Relaxed structures from a DFT study of gaseous BCl2(StBu); name: (tert-butanethiolato)dichloroborane

They can include metastable forms and fragments. An ion may have rearranged or come apart. Learned potentials proposed many of the starting structures.

The neutral form of BCl2(StBu) (1 B, 4 C, 2 Cl, 9 H and 1 S atoms, singlet), relaxed in ωB97X-D3(BJ):
17
pbc="F F F"
B -1.932 -1.284 1.269
Cl -3.075 -0.138 0.593
Cl -2.575 -2.544 2.312
C 0.067 1.398 0.535
C 0.373 0.033 -0.084
C -0.241 -0.117 -1.477
C 1.893 -0.172 -0.162
S -0.177 -1.332 1.028
H 0.51 1.483 1.538
H 0.498 2.19 -0.1
H -1.013 1.577 0.614
H -0.016 -1.108 -1.9
H 0.186 0.648 -2.147
H -1.33 0.016 -1.46
H 2.333 0.602 -0.811
H 2.142 -1.158 -0.582
H 2.358 -0.092 0.833

The cation of BCl2(StBu) (1 B, 4 C, 2 Cl, 9 H and 1 S atoms, charge +1, doublet), relaxed in ωB97X-D3(BJ):
17
pbc="F F F"
B 2.45 0.746 0.366
Cl 2.447 2.423 0.058
Cl 3.637 -0.39 -0.086
C 0.214 -0.46 -1.232
C -0.336 -0.175 0.164
C -1.174 -1.333 0.713
C -1.1 1.162 0.232
S 1.028 0.049 1.39
H 0.826 -1.372 -1.255
H -0.643 -0.613 -1.906
H 0.796 0.384 -1.633
H -0.617 -2.281 0.701
H -1.528 -1.136 1.736
H -2.057 -1.449 0.065
H -1.983 1.053 -0.42
H -1.459 1.387 1.248
H -0.502 2.006 -0.141

The anion of BCl2(StBu) (1 B, 4 C, 2 Cl, 9 H and 1 S atoms, charge -1, doublet), relaxed in ωB97X-D3(BJ):
17
pbc="F F F"
B -1.968 -1.391 1.216
Cl -3.309 -0.88 0.053
Cl -2.194 -0.629 2.884
C -0.021 1.103 0.714
C 0.38 -0.092 -0.149
C -0.151 0.081 -1.575
C 1.903 -0.247 -0.172
S -0.286 -1.673 0.578
H 0.322 0.972 1.751
H 0.418 2.034 0.306
H -1.115 1.217 0.742
H 0.14 -0.777 -2.203
H 0.255 1.004 -2.034
H -1.248 0.139 -1.574
H 2.377 0.631 -0.651
H 2.197 -1.147 -0.737
H 2.301 -0.345 0.851

The neutral form of BCl(StBu) (1 B, 4 C, 1 Cl, 9 H and 1 S atoms, doublet), relaxed in ωB97X-D3(BJ):
16
pbc="F F F"
B -1.174 -1.018 2.141
Cl -2.191 -1.798 3.302
C -0.035 1.417 0.378
C -0.022 0.017 -0.235
C -0.253 0.085 -1.748
C 1.284 -0.711 0.081
S -1.451 -0.959 0.415
H 0.785 2.018 -0.05
H -0.986 1.932 0.172
H 0.103 1.369 1.469
H 0.562 0.656 -2.22
H -1.205 0.585 -1.985
H -0.271 -0.921 -2.195
H 2.133 -0.156 -0.353
H 1.438 -0.785 1.168
H 1.284 -1.728 -0.339

The cation of BCl(StBu) (1 B, 4 C, 1 Cl, 9 H and 1 S atoms, charge +1, singlet), relaxed in ωB97X-D3(BJ):
16
pbc="F F F"
B -1.434 -1.119 1.838
Cl -1.261 -1.228 3.456
C -0.137 1.354 0.439
C -0.037 0.013 -0.273
C -0.182 0.139 -1.786
C 1.177 -0.808 0.134
S -1.633 -1.023 0.185
H 0.702 1.981 0.096
H -1.072 1.878 0.2
H -0.047 1.254 1.532
H 0.682 0.716 -2.154
H -1.097 0.681 -2.068
H -0.171 -0.842 -2.283
H 2.076 -0.28 -0.223
H 1.266 -0.908 1.227
H 1.169 -1.808 -0.321

The anion of BCl(StBu) (1 B, 4 C, 1 Cl, 9 H and 1 S atoms, charge -1, singlet), relaxed in ωB97X-D3(BJ):
16
pbc="F F F"
B -0.039 1.748 -2.073
Cl -0.31 1.855 -3.937
C -1.05 0.647 0.819
C -0.025 -0.206 0.067
C -0.216 -1.687 0.41
C 1.394 0.242 0.427
S -0.289 -0.055 -1.748
H -2.076 0.324 0.58
H -0.898 0.561 1.912
H -0.943 1.7 0.516
H -0.068 -1.854 1.493
H 0.506 -2.313 -0.14
H -1.23 -2.025 0.14
H 1.537 1.289 0.118
H 1.565 0.151 1.516
H 2.141 -0.375 -0.099
